Relaxed structures from a DFT study of antisite disorder in RhAl (Pm-3m); long-range order parameter 0.51, where 1 is ordered and 0 random

They can include metastable forms, forms that only their symmetry keeps from distorting, and reference structures, such as a clean host or a free molecule. Many lattices were held, and may come from another functional. Learned potentials proposed many of the starting structures, and made any amorphous part.

A periodic cell (106 Al and 106 Rh atoms), relaxed in PBEsol with the lattice free:
212
Lattice="-0.0363 -11.5365 6.4107 3.0704 -5.7378 -12.772 15.0649 2.8842 3.1128" pbc="T T T"
Rh 3.198 -5.741 -12.629
Al 4.496 -7.215 -11.028
Rh 9.137 -5.804 -9.914
Rh 12.102 -5.594 -9.716
Rh 3.022 -8.687 -9.577
Rh 2.915 -5.78 -9.635
Rh 5.811 -8.69 -9.378
Rh 6.138 -5.746 -9.429
Al 7.783 -9.817 -8.355
Al 10.536 -4.337 -8.166
Al 4.503 -10.377 -8.071
Rh 7.941 -7.39 -8.065
Al 4.377 -7.042 -8.066
Al 16.775 -4.325 -8.139
Al 13.312 -3.987 -8.093
Al 13.248 -7.024 -8.001
Rh 4.691 -12.916 -7.915
Rh 4.456 -4.469 -7.905
Rh 7.958 -4.214 -7.806
Rh 10.675 -7.353 -7.676
Al 6.15 -8.536 -6.757
Rh 5.917 -2.889 -6.672
Rh 14.821 -8.696 -6.559
Rh 6.19 -6.04 -6.58
Al 15.011 -5.636 -6.648
Al 9.021 -11.408 -6.543
Rh 6.441 -11.158 -6.547
Al 12.27 -8.862 -6.455
Rh 2.898 -11.421 -6.367
Rh 11.603 -11.377 -6.351
Al 2.749 -8.714 -6.398
Rh 2.821 -5.94 -6.352
Al 8.96 -5.823 -6.368
Rh 15.069 -3 -6.444
Rh 3.007 -2.932 -6.395
Rh 3.082 -14.492 -6.263
Al 9.054 -8.585 -6.29
Rh 12.269 -5.5 -6.323
Rh 5.998 -14.602 -6.198
Al 9.232 -2.747 -6.228
Rh 11.808 -2.715 -6.15
Rh 17.799 -8.714 -6.113
Al 4.518 -12.921 -5.057
Al 13.849 -10.5 -5.069
Rh 13.893 -12.994 -4.977
Al 4.621 -10.08 -4.961
Rh 16.239 -6.966 -4.977
Rh 4.728 -4.422 -4.968
Al 7.416 -12.972 -4.886
Al 10.558 -13.013 -4.872
Al 10.819 -7.117 -4.938
Al 13.78 -7.05 -4.851
Al 16.467 -4.348 -4.898
Al 7.214 -4.194 -4.912
Al 16.675 -1.455 -4.916
Al 13.601 -1.384 -4.922
Al 10.504 -15.798 -4.772
Al 4.581 -6.946 -4.812
Al 1.43 -4.046 -4.784
Al 16.548 -10.278 -4.721
Al 13.566 -4.194 -4.677
Al 7.44 -10.109 -4.592
Al 10.528 -10.08 -4.644
Al 7.227 -7.112 -4.558
Al 4.545 -15.871 -4.513
Al 10.777 -4.259 -4.549
Al 7.414 -15.74 -4.429
Rh 2.997 -8.608 -3.667
Rh 9.03 -5.7 -3.712
Rh 9.015 -2.762 -3.7
Rh 9.001 -8.516 -3.644
Rh 12.083 -14.339 -3.532
Rh 3.262 -2.79 -3.476
Rh 3.101 -11.518 -3.378
Rh 12.123 -11.449 -3.443
Al 12.374 -8.731 -3.41
Rh 2.849 -5.619 -3.417
Rh 9.053 -14.166 -3.303
Rh 12.161 -5.859 -3.251
Rh 15.074 -2.808 -3.337
Rh 3.01 -14.353 -3.193
Rh 14.918 -8.676 -3.224
Rh 6.014 -2.761 -3.174
Rh 12.176 -2.713 -3.161
Rh 5.933 -14.112 -3.144
Al 9.06 -11.699 -3.063
Rh 15.092 -11.555 -3.016
Al 5.884 -11.543 -3.034
Rh 5.933 -8.677 -3.032
Rh 15.031 -5.706 -2.961
Rh 15.119 -14.373 -2.942
Rh 6.205 -5.605 -2.924
Al 1.618 -7.253 -1.951
Al 10.482 -7.137 -1.969
Al 4.312 -6.996 -2.002
Al 1.511 -10.014 -1.854
Al 7.884 -3.984 -1.872
Al 4.143 -9.88 -1.834
Al 7.814 -9.804 -1.772
Rh 10.396 -4.245 -1.835
Al 10.94 -13.003 -1.693
Al 10.8 -10.133 -1.745
Al 16.627 -10.118 -1.712
Al 1.79 -4.016 -1.737
Al 10.216 -1.677 -1.725
Al 13.505 -10.317 -1.615
Al 16.39 -7.335 -1.628
Al 13.559 -7.185 -1.596
Al 13.448 -4.23 -1.585
Al 16.289 -4.106 -1.563
Rh 1.729 -1.481 -1.596
Al 13.798 -1.478 -1.643
Al 1.665 -12.99 -1.51
Rh 13.406 -12.97 -1.538
Al 16.574 -12.936 -1.549
Rh 4.483 -4.172 -1.464
Al 7.516 -13.094 -1.4
Al 4.319 -12.944 -1.414
Rh 4.44 -1.554 -1.352
Rh 7.925 -7.259 -1.277
Rh 7.321 -1.392 -1.201
Rh 5.962 -11.082 -0.512
Rh 9.147 -11.415 -0.423
Al 5.935 -8.599 -0.382
Al 6.067 -5.69 -0.423
Rh 11.986 -5.807 -0.262
Al 12.147 -0.001 -0.284
Rh 12.105 -8.64 -0.173
Rh 2.905 -5.956 -0.215
Rh 2.935 -11.125 -0.146
Rh 14.987 -5.771 -0.067
Al 9.406 -5.594 -0.11
Rh 9.307 0.137 -0.109
Rh 15.088 -11.386 -0.016
Al 9.466 -8.716 0.015
Rh 12.033 -2.761 -0.009
Rh 12.04 -11.441 0.126
Al 14.862 -8.823 0.114
Al 6.022 -2.968 0.059
Rh 9.224 -2.947 0.218
Al 5.673 -0.07 0.188
Rh 14.866 0.041 0.153
Al 2.606 -8.53 0.258
Rh 14.961 -2.805 0.28
Rh 2.828 -2.949 0.358
Rh 3.02 -0.11 0.359
Al 7.425 -7.211 1.21
Rh 7.332 -12.889 1.281
Rh 4.659 -12.771 1.359
Al 7.766 -1.317 1.42
Rh 11.192 1.4 1.443
Al 7.47 -10.457 1.491
Al 4.472 -7.207 1.467
Al 4.373 -4.386 1.538
Al 13.26 -4.407 1.532
Rh 1.496 -12.901 1.578
Al 4.634 -10.224 1.647
Al 13.411 -7.118 1.572
Al 10.631 -1.238 1.591
Al 7.889 -4.386 1.697
Al 13.415 -1.378 1.667
Al 10.532 -12.492 1.809
Al 13.197 -10.056 1.79
Rh 10.485 -9.849 1.81
Rh 1.323 -7.019 1.827
Al 13.657 1.516 1.803
Al 1.507 -10.361 1.866
Rh 10.504 -4.709 1.856
Al 1.515 -4.531 1.854
Al 4.273 -1.625 1.937
Al 10.743 -7.247 2.021
Rh 15.139 -8.582 2.723
Rh 6.241 -2.925 2.702
Rh 15.188 -5.658 2.806
Rh 15.111 -11.507 2.877
Rh 3.121 -8.687 2.953
Al 15.33 -2.948 2.971
Rh 9.17 -2.671 3.04
Al 8.771 -8.769 3.101
Rh 6.273 -8.525 3.126
Rh 3.159 -11.629 3.202
Rh 8.462 -6.289 3.156
Al 6.009 -5.913 3.17
Rh 15.063 -0.239 3.206
Rh 5.971 -11.58 3.318
Rh 3.412 -5.85 3.278
Rh 8.815 -11.495 3.381
Rh 12.249 -5.889 3.412
Al 11.695 -3.08 3.484
Rh 12.03 -0.15 3.541
Rh 12.169 -11.509 3.558
Rh 12.359 -8.62 3.625
Al 10.484 -10.026 4.523
Al 7.649 -4.172 4.485
Rh 13.731 -4.044 4.492
Al 14.097 -10.061 4.62
Rh 10.238 -4.71 4.619
Al 4.371 -10.158 4.719
Al 14.032 -7.051 4.656
Al 13.646 -1.602 4.838
Al 1.553 -10.19 4.853
Al 4.217 -7.486 4.914
Rh 10.201 -7.439 4.892
Al 7.344 -10.315 4.991
Al 7.567 -7.52 5.121
Rh 12.283 -5.854 6.038
Al 12.257 -8.486 6.176
Rh 5.832 -8.835 6.396
Rh 14.981 -8.688 6.527
Rh 15.111 -5.829 6.54
Al 9.411 -8.904 6.684
Rh 13.404 -7.268 8.007

A periodic cell (106 Al and 106 Rh atoms), relaxed in PBEsol with the lattice free:
212
Lattice="-0.0783 -11.4179 6.2967 3.2311 -5.7048 -12.6108 15.4318 2.8625 2.9758" pbc="T T T"
Al 4.638 -7.122 -10.92
Rh 9.604 -5.876 -9.922
Rh 12.533 -5.511 -9.753
Rh 3.131 -8.597 -9.474
Rh 3.12 -5.66 -9.544
Rh 6.083 -5.65 -9.308
Rh 5.933 -8.556 -9.244
Al 7.984 -9.686 -8.382
Rh 8.13 -7.219 -8.089
Al 13.689 -6.853 -8.075
Al 10.911 -4.404 -8.098
Al 17.29 -4.216 -8.141
Al 4.636 -10.259 -7.972
Rh 8.327 -4.389 -8.009
Al 13.659 -3.951 -7.96
Rh 4.873 -12.764 -7.941
Al 4.449 -6.941 -7.868
Rh 10.921 -7.21 -7.676
Rh 4.504 -4.337 -7.636
Al 6.36 -8.436 -6.717
Al 15.541 -5.591 -6.66
Rh 6.521 -3.144 -6.702
Rh 6.659 -11.1 -6.572
Rh 15.265 -8.514 -6.612
Rh 11.847 -11.414 -6.527
Al 9.246 -11.237 -6.539
Al 12.68 -8.62 -6.54
Rh 6.401 -5.939 -6.474
Rh 15.612 -2.94 -6.456
Rh 6.246 -14.403 -6.265
Rh 3.256 -14.318 -6.347
Rh 3.02 -11.316 -6.267
Al 9.258 -8.492 -6.325
Al 9.156 -5.796 -6.285
Rh 12.708 -5.564 -6.255
Al 9.412 -2.847 -6.314
Al 2.844 -8.592 -6.219
Rh 2.913 -2.878 -6.156
Rh 11.996 -2.745 -6.162
Rh 18.26 -8.618 -6.117
Rh 2.886 -5.834 -6.131
Al 14.177 -10.375 -5.215
Al 4.684 -12.806 -5.055
Rh 14.248 -12.868 -5.048
Al 11.112 -7.086 -4.959
Rh 4.859 -4.299 -4.992
Al 13.99 -1.407 -5.022
Al 10.837 -12.888 -4.905
Al 7.622 -12.828 -4.861
Al 4.744 -9.958 -4.921
Rh 16.752 -6.891 -4.931
Al 16.974 -4.274 -4.897
Al 17.139 -1.446 -4.931
Al 10.82 -15.622 -4.812
Al 11.014 -9.933 -4.821
Al 14.294 -6.977 -4.833
Al 4.677 -15.672 -4.656
Al 16.89 -10.117 -4.741
Al 4.736 -6.893 -4.694
Al 7.426 -4.218 -4.704
Al 14.003 -4.149 -4.746
Al 7.515 -9.979 -4.602
Al 11.112 -4.329 -4.558
Al 1.395 -4.079 -4.586
Al 7.636 -15.684 -4.355
Al 7.424 -7.15 -4.432
Rh 9.341 -2.822 -3.756
Rh 9.326 -8.596 -3.711
Rh 9.269 -5.723 -3.735
Rh 12.449 -14.18 -3.611
Rh 12.519 -11.319 -3.537
Al 12.812 -8.641 -3.453
Rh 3.114 -8.549 -3.502
Rh 3.413 -2.809 -3.448
Rh 9.302 -13.923 -3.306
Rh 3.282 -11.422 -3.263
Rh 12.6 -5.866 -3.289
Rh 2.976 -5.599 -3.291
Rh 15.49 -2.797 -3.345
Rh 3.154 -14.235 -3.243
Rh 6.089 -14.016 -3.208
Al 9.354 -11.426 -3.206
Rh 15.349 -8.586 -3.156
Rh 12.574 -2.746 -3.221
Rh 15.388 -11.416 -3.052
Rh 6.189 -2.794 -3.093
Rh 15.397 -14.249 -2.967
Al 5.922 -11.431 -3.012
Rh 6.021 -8.676 -2.9
Rh 15.473 -5.666 -2.947
Rh 6.254 -5.618 -2.926
Al 10.822 -7.075 -2.075
Al 11.138 -10.023 -1.862
Al 1.675 -7.212 -1.869
Rh 10.76 -4.251 -1.93
Al 8.168 -3.982 -1.918
Al 11.218 -12.861 -1.827
Al 17.078 -12.81 -1.816
Al 1.602 -9.992 -1.75
Al 17.114 -10.039 -1.813
Al 8.016 -9.691 -1.806
Al 4.402 -6.96 -1.782
Al 10.557 -1.68 -1.812
Rh 1.86 -1.367 -1.782
Al 1.823 -3.93 -1.733
Al 14.134 -1.452 -1.717
Al 1.742 -12.894 -1.578
Al 7.7 -12.857 -1.556
Al 13.804 -10.259 -1.584
Al 4.228 -9.814 -1.572
Al 16.873 -7.27 -1.624
Al 13.946 -7.114 -1.591
Al 13.849 -4.214 -1.622
Al 16.731 -4.099 -1.557
Rh 13.712 -12.855 -1.516
Rh 8.208 -7.157 -1.376
Rh 4.575 -4.161 -1.352
Rh 4.561 -1.47 -1.41
Al 4.524 -13.084 -1.323
Rh 7.532 -1.391 -1.249
Rh 9.421 -11.293 -0.562
Rh 6.207 -10.939 -0.571
Al 6.332 -5.603 -0.454
Al 6.235 -8.459 -0.293
Rh 12.34 -5.752 -0.296
Al 12.444 -0.026 -0.349
Rh 15.581 -11.308 -0.167
Rh 12.4 -8.567 -0.225
Al 9.75 -5.537 -0.212
Rh 9.535 0.148 -0.193
Al 9.773 -8.619 -0.138
Rh 2.833 -5.842 -0.138
Rh 15.386 -5.75 -0.064
Rh 12.363 -2.741 -0.088
Rh 2.961 -11.258 -0.032
Al 15.268 -8.749 0.016
Al 6.16 -2.892 -0.01
Rh 0.178 -0.007 0.005
Rh 12.23 -11.356 0.099
Rh 9.534 -2.921 0.096
Rh 15.148 0.052 0.146
Rh 15.339 -2.79 0.188
Al 5.835 -0.108 0.186
Rh 2.837 -2.806 0.288
Rh 3.091 -0.064 0.311
Al 2.604 -8.483 0.352
Al 7.857 -7.042 1.108
Rh 4.978 -12.91 1.156
Rh 7.607 -12.795 1.163
Al 4.569 -7.126 1.336
Al 8.031 -1.347 1.278
Rh 11.405 1.441 1.298
Al 7.811 -10.355 1.355
Al 4.42 -4.264 1.379
Al 4.812 -10.132 1.468
Al 13.752 -7.079 1.505
Al 13.622 -4.365 1.47
Al 10.907 -1.239 1.49
Al 10.665 -12.397 1.65
Al 13.558 -9.989 1.631
Al 8.119 -4.303 1.563
Al 13.72 -1.403 1.606
Rh 10.652 -9.739 1.722
Al 13.856 1.523 1.728
Rh 1.328 -12.878 1.786
Rh 10.739 -4.658 1.785
Al 1.525 -4.434 1.818
Al 1.426 -10.294 1.872
Al 10.969 -7.171 1.933
Rh 1.293 -6.956 1.899
Al 4.307 -1.515 1.964
Rh 15.51 -8.554 2.635
Rh 6.448 -8.454 2.622
Rh 6.368 -2.913 2.577
Rh 15.449 -11.394 2.728
Rh 3.354 -11.566 2.812
Rh 15.602 -5.657 2.764
Al 15.691 -2.914 2.841
Rh 3.212 -8.632 2.888
Al 6.163 -5.756 2.923
Rh 9.398 -2.641 2.957
Rh 15.427 -0.187 3.043
Rh 6.155 -11.519 3.087
Al 8.946 -8.656 3.068
Rh 3.493 -5.77 3.105
Rh 8.627 -6.137 3.194
Rh 9.012 -11.427 3.28
Rh 12.429 -11.425 3.334
Rh 12.52 -5.818 3.287
Rh 12.641 -8.546 3.419
Al 11.967 -3.051 3.374
Rh 12.362 -0.075 3.375
Rh 14.061 -3.987 4.308
Al 10.754 -9.95 4.36
Al 7.76 -4.022 4.384
Al 14.307 -10.004 4.456
Al 14.318 -6.998 4.498
Al 4.438 -10.189 4.566
Rh 10.486 -4.63 4.563
Al 13.993 -1.557 4.629
Al 1.598 -10.08 4.674
Al 4.424 -7.401 4.719
Rh 10.498 -7.357 4.666
Al 7.426 -10.238 4.821
Al 7.375 -7.498 4.895
Rh 12.571 -5.75 5.887
Al 12.496 -8.371 5.978
Rh 5.849 -8.889 6.314
Al 9.528 -8.738 6.416
Rh 15.167 -8.572 6.376
Rh 15.33 -5.724 6.405
Rh 13.597 -7.173 7.884

A periodic cell (106 Al and 106 Rh atoms), relaxed in PBEsol with the lattice free:
212
Lattice="-3.2506 11.5683 6.3677 2.9413 -5.739 12.4912 15.3338 2.7668 -0.2088" pbc="T T T"
Rh 15.276 2.827 -0.109
Rh 7.889 1.232 0.839
Al 11.113 1.506 1.214
Al 11.008 4.271 1.261
Rh 13.633 4.387 1.339
Al 1.08 1.593 1.833
Al 4.183 1.37 2.042
Rh 4.689 3.849 2.278
Al 6.609 2.418 2.583
Al 9.214 0.248 2.707
Rh 9.268 2.812 2.711
Rh 9.406 5.866 2.727
Al 5.538 5.99 2.927
Rh 6.605 -0.078 3.04
Rh 12.198 2.838 2.98
Rh 12.145 5.734 3.04
Rh 14.917 2.875 3.143
Rh 2.549 -0.099 3.241
Rh 2.578 2.832 3.535
Rh 2.916 5.646 3.462
Rh -0.394 2.947 3.601
Rh -0.443 5.707 3.556
Al 8.075 4.507 4.241
Al 7.803 7.205 4.41
Al 10.694 1.576 4.514
Rh 5.022 1.694 4.451
Al 10.751 9.98 4.507
Al 7.862 1.577 4.607
Al 13.492 1.356 4.653
Rh 10.624 4.096 4.728
Al 13.356 4.312 4.674
Al 4.572 4.115 4.764
Al 10.573 6.867 4.814
Al 13.361 7.125 4.823
Al 4.164 7.388 4.832
Al 0.914 -1.079 4.951
Rh 1.307 7.06 5.012
Al -1.716 7.305 4.971
Al 1.158 4.336 5.095
Rh 1.108 1.409 5.235
Al 3.296 0.273 5.603
Rh 6.089 5.952 5.579
Al 6.205 -0.026 5.75
Al 9.316 11.681 5.833
Rh 6.763 3.359 5.891
Rh 6.682 11.552 5.876
Rh 12.032 11.568 5.955
Rh 2.619 -2.309 6.104
Al 9.256 -0.173 6.104
Rh 6.092 8.767 6.124
Rh 9.115 8.76 6.074
Rh 15.014 -0.035 6.202
Rh 3.111 2.789 6.228
Rh 11.959 8.667 6.235
Rh 2.743 9.095 6.219
Rh 11.859 -0.073 6.29
Rh 3.13 5.563 6.259
Al 2.552 11.777 6.266
Rh 14.517 2.878 6.36
Al 9.161 2.962 6.384
Rh 14.674 5.729 6.363
Al 11.919 2.872 6.512
Rh -0.236 8.746 6.508
Rh 9.052 5.44 6.592
Rh 11.872 5.634 6.587
Rh -0.492 5.831 6.561
Rh -0.308 11.552 6.727
Al 4.636 -1.595 7.22
Al 5.222 1.949 7.329
Al 7.567 7.153 7.291
Rh 7.712 1.163 7.447
Al 4.526 10.311 7.399
Al 4.547 7.049 7.47
Al 1.466 7.163 7.612
Al 7.745 10.204 7.586
Al 1.142 -1.153 7.698
Rh 1.372 4.211 7.745
Rh 10.417 12.849 7.742
Rh 5.08 4.498 7.809
Al 10.517 7.334 7.756
Al 7.602 -1.364 7.885
Al 13.538 1.198 7.942
Al 1.103 1.742 7.884
Al 10.667 10.268 7.853
Al 13.901 -1.39 8.006
Al 13.407 7.365 7.976
Al 10.351 1.177 8.097
Al 7.517 3.989 8.135
Al 13.401 4.4 8.072
Al -2.168 10.082 8.057
Rh 13.456 10.245 8.072
Al 10.312 -1.607 8.218
Al 1.335 10.109 8.244
Al 10.448 4.295 8.344
Al 3.314 0.218 8.68
Rh 3.383 2.719 8.839
Al 6.083 8.561 8.909
Rh 3.419 8.63 9.038
Al 5.692 -3.175 9.111
Rh 3.234 -2.367 9.066
Rh 15.712 0.023 9.142
Rh 8.712 8.582 9.142
Rh 5.745 -0.412 9.225
Rh 14.969 2.85 9.178
Rh 2.991 5.859 9.187
Rh 11.879 -0.175 9.39
Rh 11.942 2.686 9.406
Rh 14.885 5.795 9.412
Rh 0.023 5.901 9.357
Al 6.271 5.86 9.4
Rh 11.939 5.879 9.54
Al 9.015 6.058 9.516
Rh 11.735 8.683 9.528
Rh 8.759 11.554 9.518
Rh 8.981 2.51 9.604
Rh 8.787 -0.3 9.714
Rh 6.084 2.553 9.744
Rh 11.808 11.5 9.72
Al 8.864 -3.214 9.842
Al -0.51 8.884 9.824
Al 17.323 -1.521 10.29
Al 1.67 4.129 10.33
Al 4.433 4.284 10.419
Rh 1.743 1.442 10.502
Rh 13.954 -1.319 10.575
Al 4.693 9.933 10.635
Al 1.719 -1.047 10.667
Al 13.642 1.241 10.681
Al 4.383 1.174 10.801
Al 13.365 4.185 10.806
Al 4.476 7.055 10.835
Al 1.482 7.207 10.849
Al 13.445 7.387 10.844
Al 7.423 10.028 10.802
Rh 4.478 -4.384 10.908
Al 7.692 4.122 10.925
Rh 1.578 9.883 10.884
Rh 13.718 9.94 10.887
Rh 10.477 -1.899 11.025
Rh 10.209 4.476 11.006
Al 10.289 10.013 11.021
Al 7.234 -1.651 11.138
Al 4.528 -1.551 11.122
Al 10.505 1.173 11.126
Al 7.437 7.408 11.185
Al 7.434 1.185 11.259
Rh 9.986 7.37 11.38
Al 15.471 5.466 11.849
Rh 15.562 -2.942 11.873
Al 15.655 -0.133 11.887
Rh 15.21 2.787 11.913
Rh 12.686 -2.928 12.149
Rh 0.196 5.275 12.192
Rh 2.823 -2.777 12.308
Rh 12.317 -0.097 12.336
Al 5.7 3.014 12.338
Rh 3.088 5.213 12.322
Rh 6.065 5.623 12.302
Al 3.19 8.699 12.334
Al 2.864 2.606 12.428
Rh 12.21 5.732 12.438
Rh 3.097 0.051 12.537
Rh 12.177 2.778 12.542
Rh 12.009 8.722 12.518
Rh 8.619 -3.051 12.688
Rh 9.051 2.693 12.659
Al 8.836 5.634 12.677
Rh 5.775 8.736 12.674
Rh 5.789 -2.961 12.815
Rh 8.787 -0.242 12.767
Al 8.808 8.869 12.917
Al 6.026 -0.546 13.359
Rh 1.462 7.426 13.392
Al 10.809 -1.668 13.509
Al 14.053 1.357 13.615
Al 13.868 10.14 13.622
Al 13.962 4.295 13.743
Al 13.743 7.178 13.769
Al 10.574 1.21 13.905
Rh 16.659 1.37 13.852
Rh 6.889 1.61 13.857
Al 10.637 4.207 13.916
Al 4.375 6.909 13.886
Rh 1.268 1.466 13.953
Al 10.708 7.193 13.968
Al 1.365 4.101 14.078
Al 7.158 7.102 14.245
Al 7.221 4.151 14.264
Al 4.295 4.251 14.332
Rh 3.995 -1.469 14.381
Al 4.191 1.215 14.586
Al 12.463 2.691 15.242
Rh 0.016 5.864 15.19
Rh 9.02 5.707 15.327
Rh 2.707 5.805 15.307
Rh 12.397 8.7 15.342
Rh 12.223 5.636 15.415
Rh 8.96 8.619 15.387
Rh 15.176 5.668 15.546
Rh 8.932 2.724 15.562
Rh 15.019 2.776 15.601
Rh 2.691 2.869 15.873
Rh 5.643 2.941 15.874
Rh 5.866 5.827 15.911
Al 10.699 7.39 16.706
Al 10.584 4.207 16.779
Al 13.881 7.349 16.753
Al 7.548 4.363 17.067
Al 3.977 4.487 17.228
Al 7.78 7.182 17.198
Al 1.28 4.591 17.297
Rh 3.816 7.268 17.27

A periodic cell (106 Al and 106 Rh atoms), relaxed in PBEsol with the lattice free:
212
Lattice="-0.008 -5.7296 13.2409 -8.8687 8.6073 6.6323 -11.6363 -8.469 -3.2359" pbc="T T T"
Rh -10.199 -6.769 -1.674
Al -12.781 -6.851 -1.373
Rh -5.994 -2.744 -0.129
Rh -11.427 -8.474 0.07
Rh -8.756 -5.443 0.178
Rh -8.821 -2.715 0.277
Rh -11.435 -5.577 0.393
Al -4.274 -3.893 1.229
Rh -4.055 -1.174 1.315
Al -15.7 -4 1.524
Rh -13.084 -3.987 1.629
Al -13.052 -7.125 1.678
Al -7.259 -1.409 1.689
Rh -10.647 -1.297 1.655
Al -16.079 -1.355 1.837
Al -9.918 -6.858 1.921
Rh -7.318 -6.941 1.859
Al -1.405 -1.596 1.863
Rh -7.411 -4.193 2.001
Al -10.221 -4.012 2.049
Al -13.231 -1.499 1.987
Al -11.281 -8.956 2.749
Rh -5.224 -5.34 2.957
Rh -5.54 -2.624 2.955
Rh -14.607 -5.706 3.057
Rh -17.544 -2.938 3.089
Rh -5.687 0.166 3.111
Rh -2.865 -3.311 3.227
Rh -3.109 2.594 3.236
Al -3.1 -0.166 3.252
Al -5.588 2.696 3.287
Rh -11.737 -5.649 3.397
Al -9.144 -0.155 3.412
Rh -11.658 -11.235 3.529
Rh -14.698 -2.823 3.495
Rh -17.711 -0.009 3.534
Rh -14.773 0.043 3.502
Rh -8.783 -8.444 3.6
Rh -8.872 -2.587 3.623
Rh -11.796 -2.734 3.714
Rh -9.087 2.584 3.662
Rh -8.928 -5.502 3.795
Rh -11.748 0.172 3.789
Al -6.845 -6.662 4.447
Al -7.242 4.354 4.495
Rh -6.863 -4.124 4.721
Al -6.86 -1.52 4.816
Al -7.187 1.237 4.807
Al -13.148 -7.061 4.887
Al -16.238 -1.544 4.904
Rh -1.696 -1.318 4.882
Rh -16.336 1.859 4.887
Al -10.308 4.383 4.896
Al -10.368 -7.071 5.002
Rh -16.108 -4.551 5.031
Al -13.444 -4.276 4.952
Al -19.173 -1.67 5.018
Rh -4.348 -1.484 5.017
Al -13.083 -9.865 5.134
Al -13.347 4.419 5.096
Al -10.083 -9.841 5.185
Al -4.38 -4.256 5.212
Al -10.392 -4.126 5.249
Al -13.388 -1.355 5.157
Al -4.357 1.079 5.156
Al -13.524 1.558 5.167
Al -10.426 -1.442 5.415
Al -10.371 1.389 5.45
Al -8.377 -5.458 6.346
Al -8.575 2.972 6.334
Rh -8.707 5.58 6.269
Rh -11.54 5.899 6.327
Rh -8.433 -2.709 6.388
Rh -15.037 0.087 6.446
Rh -11.561 -11.295 6.517
Rh -12.054 -5.61 6.536
Al -17.626 -3.249 6.47
Al -17.612 0.425 6.497
Al -5.828 2.949 6.507
Rh -11.676 -8.407 6.646
Rh -8.417 -8.207 6.552
Rh -11.885 2.969 6.626
Rh -14.548 -8.308 6.732
Rh -12.061 -2.829 6.659
Rh -11.983 0.117 6.736
Rh -14.848 3.091 6.723
Rh -15.016 -2.807 6.842
Rh -6 0.08 6.8
Rh -5.896 -5.751 6.883
Al -14.898 -5.616 6.869
Rh -5.803 -2.857 6.904
Rh -2.934 -2.8 6.898
Al -8.458 -0.197 6.866
Rh -2.948 -0.06 6.892
Rh -8.895 8.434 6.944
Rh -18.482 -1.491 7.947
Al -10.073 -9.747 7.96
Al -10.265 -6.869 7.991
Rh -9.961 -4.329 7.992
Rh -10.138 -1.502 8.092
Al -13.409 -1.282 8.13
Al -13.598 1.386 8.122
Rh -9.788 1.681 8.104
Al -10.114 4.374 8.063
Al -13.109 -9.952 8.186
Rh -7.54 3.935 8.231
Al -7.316 -9.796 8.345
Al -4.363 -4.301 8.349
Al -13.238 -4.171 8.256
Al -4.436 -1.351 8.336
Al -4.425 1.45 8.253
Al -13.072 -7.044 8.366
Al -1.431 -4.277 8.371
Al -7.198 -7.047 8.471
Al -7.503 -4.051 8.451
Al -16.14 -1.058 8.479
Al -16.267 -7.173 8.588
Al -4.395 -7.068 8.554
Al -7.197 1.422 8.639
Al -16.293 -4.051 8.668
Rh -7.416 -1.555 8.737
Al -11.675 2.678 9.528
Rh -8.953 -11.195 9.592
Rh -11.567 -8.514 9.641
Rh -8.873 -8.267 9.722
Rh -14.663 -5.616 9.674
Rh -14.602 -2.683 9.731
Al -11.661 -2.668 9.701
Rh -11.768 0.015 9.735
Rh -14.534 -8.514 9.895
Rh -11.789 -5.323 9.925
Rh -3.007 -2.846 9.947
Al -9.236 -0.087 9.852
Al -11.537 -11.124 9.955
Rh -17.661 -5.654 10.041
Rh -2.887 -5.692 10.022
Al -9.259 -5.622 9.996
Rh -5.924 -5.524 10.002
Rh -5.916 -8.504 10.12
Al -5.786 -2.827 10.081
Rh -14.564 0.043 10.138
Rh -5.665 -0.026 10.056
Al -8.832 3.008 10.109
Rh -17.593 -2.639 10.218
Rh -8.919 5.581 10.177
Rh -9.201 -2.863 10.435
Rh -5.967 2.863 10.38
Al -13.022 -7.139 11.252
Rh -7.804 1.24 11.407
Al -7.524 -9.952 11.549
Al -15.913 -6.925 11.467
Al -13.409 -4.172 11.465
Al -19.025 -4.08 11.537
Al -7.434 -1.221 11.472
Rh -12.914 1.769 11.5
Rh -10.146 -9.804 11.642
Al -4.423 -7.09 11.621
Al -7.47 -4.337 11.589
Al -4.26 -4.304 11.645
Rh -15.92 -4.249 11.639
Rh -1.164 -4.201 11.643
Al -16.002 -1.432 11.631
Rh -12.918 -10.034 11.663
Al -7.603 -7.162 11.662
Al -4.276 -1.413 11.675
Rh -10.462 -7.017 11.788
Rh -13.302 -1.608 11.815
Al -10.509 -4.276 11.93
Al -10.759 -1.4 11.924
Al -10.447 1.341 11.934
Al -7.416 4.419 11.899
Al -10.449 4.499 11.917
Rh -14.566 -8.404 12.923
Rh -5.942 -2.838 12.876
Al -14.399 0.374 12.91
Rh -5.983 -5.681 13.035
Al -17.438 -5.508 13.122
Al -11.672 -8.627 13.234
Al -2.47 -5.644 13.184
Al -12.05 -5.78 13.321
Rh -2.895 -2.943 13.262
Al -8.636 -2.74 13.265
Rh -5.992 -0.103 13.314
Rh -8.924 2.859 13.298
Rh -8.784 -5.575 13.439
Al -14.714 -3.016 13.446
Rh -17.449 -2.813 13.378
Rh -8.931 -0.214 13.416
Rh -11.882 0.039 13.646
Rh -11.787 2.889 13.584
Rh -14.613 -5.603 13.666
Rh -11.941 -3.018 13.711
Al -4.407 -4.374 14.515
Al -4.403 -1.418 14.748
Al -7.437 1.302 14.737
Al -10.365 -4.393 14.949
Al -7.293 -4.275 14.914
Al -19.179 -4.271 15.03
Al -13.33 -1.234 15.047
Al -10.299 1.454 15.02
Al -10.268 -1.476 15.074
Rh -7.18 -1.804 15.157
Al -13.251 -4.457 15.291
Al -16.276 -4.256 15.316
Rh -8.597 2.92 16.345
Rh -14.599 -2.738 16.442
Rh -8.818 0.035 16.481
Rh -5.806 0.333 16.46
Al -11.816 -2.904 16.703
Rh -11.804 -0.016 16.653
Al -10.037 1.59 18.015
Al -7.324 1.459 18.2
